Relaxed structures from a DFT study of these cases:
- an N dangling bond (backed by two Si) with added H near the interface of Si2N2O on Si(001)
- an N dangling bond (backed by two Si) near the interface of Si2N2O on Si(001)

They can include metastable forms and reference structures, such as a clean host or a free molecule. Learned potentials proposed many of the starting structures, and made any amorphous part.

A periodic cell (H8N50O25Si161), relaxed in r2SCAN:
244
Lattice="11.5491 0 0 0 11.5491 0 -0.0578 0.2343 28.0609" pbc="T T T"
O 7.371 7.478 0.105
N 11.325 0.243 0.163
N 3.488 3.394 0.447
Si 6.562 11.457 0.627
Si 9.479 3.918 0.716
Si 1.357 0.355 0.933
Si 5.105 3.731 0.94
Si 5.909 7.639 0.874
Si 1.363 7.794 0.929
Si 9.71 0.112 0.98
Si 10.477 7.821 1.003
Si 2.057 4.057 1.194
Si 5.805 1.8 2.065
Si 9.619 5.878 2.082
Si 5.973 9.654 2.098
Si 1.887 9.827 2.065
Si 5.592 5.727 2.203
Si 9.518 2.071 2.254
Si 9.759 9.691 2.258
Si 1.646 2.107 2.447
Si 1.906 6.015 2.397
Si 3.902 9.767 3.379
Si 3.805 1.919 3.471
Si 7.645 5.825 3.456
Si 7.604 1.983 3.573
Si 11.457 5.795 3.616
Si 7.788 9.625 3.576
Si 0.084 9.754 3.636
Si 3.825 5.944 3.699
Si 11.335 2.055 3.765
Si 3.826 0.056 4.882
Si 3.829 3.884 4.859
Si 7.661 3.933 4.887
Si 7.682 7.712 4.92
Si 11.519 7.776 4.937
Si 3.864 7.909 4.922
Si 7.692 11.589 4.911
Si 11.5 0.085 5.025
Si 11.462 3.961 5.062
Si 5.736 3.941 6.244
Si 1.923 0.077 6.293
Si 5.752 0.066 6.255
Si 1.925 3.899 6.266
Si 9.524 3.94 6.34
Si 1.92 7.792 6.275
Si 5.765 7.809 6.304
Si 9.593 7.757 6.314
Si 9.566 11.6 6.342
Si 1.918 2.002 7.649
Si 5.755 2.014 7.606
Si 1.936 5.829 7.609
Si 5.729 5.844 7.634
Si 9.572 2 7.669
Si 9.573 5.842 7.695
Si 1.893 9.706 7.655
Si 5.757 9.731 7.665
Si 9.565 9.683 7.694
Si 3.843 2.024 8.992
Si 7.648 2.008 9.015
Si 11.524 2.002 8.993
Si 0.005 5.8 8.977
Si 3.818 5.818 9.011
Si 7.638 5.835 9.031
Si 3.824 9.718 9.019
Si 11.524 9.695 9.019
Si 7.647 9.725 9.06
Si -0.001 7.723 10.314
Si 3.82 7.755 10.328
Si 3.832 0.127 10.365
Si 7.652 0.121 10.41
Si 11.526 0.096 10.361
Si -0.01 3.9 10.393
Si 3.813 3.905 10.414
Si 7.653 3.902 10.412
Si 7.633 7.766 10.359
Si 9.607 7.728 11.625
Si 9.609 0.104 11.724
Si 1.907 0.162 11.719
Si 5.711 7.724 11.709
Si 1.912 7.758 11.686
Si 5.721 0.124 11.776
Si 1.889 3.897 11.809
Si 5.728 3.878 11.791
Si 9.606 3.891 11.757
Si 1.901 9.739 12.949
Si 9.619 9.65 12.941
Si 9.568 5.861 13.045
Si 5.691 9.671 12.991
Si 5.74 5.812 13.114
Si 1.917 5.871 13.106
Si 9.651 1.979 13.171
Si 1.883 1.994 13.255
Si 5.715 2.007 13.254
Si 7.667 9.534 14.205
Si 3.765 9.694 14.338
Si -0.006 9.814 14.272
Si 11.485 5.989 14.373
Si 7.73 1.932 14.522
Si 3.843 5.796 14.504
Si 7.676 5.779 14.46
Si 3.781 1.979 14.702
Si 11.51 2.033 14.682
Si 7.655 11.361 15.589
Si 7.605 7.742 15.739
Si 3.775 7.796 15.715
Si -0.025 7.985 15.661
Si -0.013 4.187 15.828
Si 7.823 3.889 15.884
Si 3.787 11.44 15.909
Si 11.426 11.483 15.927
Si 3.791 3.995 16.077
Si 9.565 8.204 16.922
Si 5.84 10.692 16.889
Si 1.852 7.853 17.072
Si 5.649 8.181 17.054
Si 5.892 3.679 17.189
Si 1.808 11.095 17.241
Si 9.361 11.107 17.16
Si 9.734 4.412 17.313
Si 1.776 4.636 17.308
O 9.288 0.999 17.99
N 1.687 6.288 18.034
N 1.901 9.433 17.965
N 9.104 9.58 18.055
N 6.106 2.203 18.227
H 10.084 3.33 18.257
O 5.311 7.279 18.434
O 1.438 3.508 18.481
Si 9.775 6.561 18.481
N 1.893 0.653 18.592
N 6.303 4.708 18.595
Si 6.16 0.504 18.71
N 8.267 7.143 19.114
Si 1.691 2.202 19.392
Si 5.515 5.99 19.411
Si 8.858 1.455 19.473
Si 6.683 3.276 19.453
Si 8.309 8.847 19.486
N 4.854 11.232 19.594
Si 3.3 0.335 19.676
Si 1.135 6.529 19.691
N 11.03 6.984 19.686
Si 1.65 9.433 19.665
N 7.496 0.492 19.867
N 3.358 2.068 19.882
N 8.267 3.025 19.947
O 6.828 9.398 19.939
N 4.099 5.137 19.99
H 7.94 6.673 19.952
O 0.07 9.613 20.003
N 2.117 7.894 20.337
O 10.145 1.169 20.418
Si 4.148 3.419 20.5
N 2.504 10.618 20.573
Si 10.854 8.371 20.734
Si 5.518 10.031 20.748
O 5.716 3.133 20.768
N 1.414 5.265 20.794
O 6.251 6.467 20.833
N 9.24 8.779 20.949
N 0.823 2.486 20.953
Si 3.043 5.476 21.283
N 4.739 8.599 21.414
Si 7.483 0.344 21.589
Si 10.841 2.058 21.584
Si 8.441 3.272 21.672
O 10.058 3.499 21.768
Si 1.3 3.901 21.828
Si 3.092 8.155 21.798
N 3.141 3.791 21.886
N 6.011 11.157 21.987
H 7.699 4.451 22.098
Si 5.918 7.468 22.109
O 0.005 8.192 22.19
Si 2.422 10.804 22.247
N 8.71 10.984 22.324
N 8.043 1.78 22.472
N 3.077 6.602 22.521
Si 8.697 9.302 22.485
O 3.59 0.295 22.558
N 7.181 8.481 22.746
O 1.073 11.431 22.826
N 2.634 9.3 22.983
Si 5.086 0.421 23.172
N 10.74 1.418 23.197
N 5.125 2.139 23.218
Si 9.124 0.718 23.407
Si 3.666 2.936 23.394
H 5.955 2.621 23.541
N 0.869 4.274 23.487
N 5.393 6.42 23.474
H 6.831 8.756 23.665
Si 11.118 8.076 23.755
Si 0.802 1.105 23.86
N 2.187 2.161 23.875
O 7.963 6.058 23.86
N 10.561 6.498 23.946
N 9.752 9.133 23.907
Si 3.787 6.038 24.023
N 3.495 4.367 24.359
Si 11.36 5.11 24.461
Si 6.545 5.988 24.623
Si 2.212 9.392 24.646
Si 1.976 3.637 24.795
Si 9.229 5.937 24.819
N 0.911 8.227 24.838
N 5.351 11.484 24.753
H 1.777 10.725 24.941
N 8.516 11.565 24.898
N 9.902 4.355 25.017
H 5.451 10.512 25.004
O 6.543 4.499 25.24
Si 9.238 10.051 25.279
O 0.597 0.791 25.436
N 3.227 6.802 25.448
O 3.464 9.321 25.737
O 6.464 7.16 25.758
N 0.68 5.558 25.92
Si 1.522 7.007 25.906
Si 5.367 1.035 26.091
N 6.879 1.97 26.136
O 8.134 9.201 26.129
N 4.195 2.149 26.169
O 8.932 6.682 26.236
O 10.475 10.521 26.232
N 9.8 1.746 26.3
Si 8.256 0.994 26.364
N 1.661 3.247 26.411
Si 9.756 3.438 26.448
Si 11.005 0.514 26.532
Si 6.843 3.625 26.608
Si 7.731 7.716 26.612
Si 3.56 7.988 26.673
Si 3.008 2.438 27.224
Si 0.794 4.432 27.302
N 8.363 3.892 27.358
N 1.998 7.715 27.412
O 5.566 11.532 27.366
O 5.808 4.304 27.618
H 10.026 8.201 27.649
N 10.78 3.979 27.705
O 4.734 8.047 27.741
O 2.39 1.036 27.867
N 8.175 0.288 27.997
